Relaxed surfaces of Cu3PdZn2 (C2/m)

Miller indices refer to the conventional cell with roughly a = 12.8 Å, b = 5.4 Å, c = 4.4 Å, beta = 93.5°. A slab's termination, or an adsorbate's site, needn't be the most stable one. Unless it was free, the lattice is the bulk crystal's, which may come from another functional.

A (100) slab (12 Cu, 4 Pd and 8 Zn atoms), relaxed in RPBE:
24
Lattice="4.5975 0 0 0 5.4347 0 0 0 25.3467" pbc="T T F"
Zn 0.74 1.37 7.152
Zn 0.74 4.064 7.152
Pd 3.039 0 7.251
Cu 3.028 2.717 7.324
Cu 4.576 0 9.392
Cu 2.254 1.376 9.397
Cu 4.572 2.717 9.383
Cu 2.254 4.058 9.397
Zn 3.803 1.36 11.512
Cu 1.496 2.717 11.509
Zn 3.803 4.075 11.512
Pd 1.513 0 11.631
Pd 3.173 2.717 13.716
Cu 3.189 0 13.838
Zn 0.883 1.357 13.834
Zn 0.883 4.077 13.834
Cu 2.431 1.341 15.95
Cu 2.431 4.094 15.95
Cu 0.114 0 15.963
Cu 0.11 2.717 15.954
Cu 1.658 0 18.023
Pd 1.647 2.717 18.096
Zn 3.946 1.347 18.194
Zn 3.946 4.088 18.194
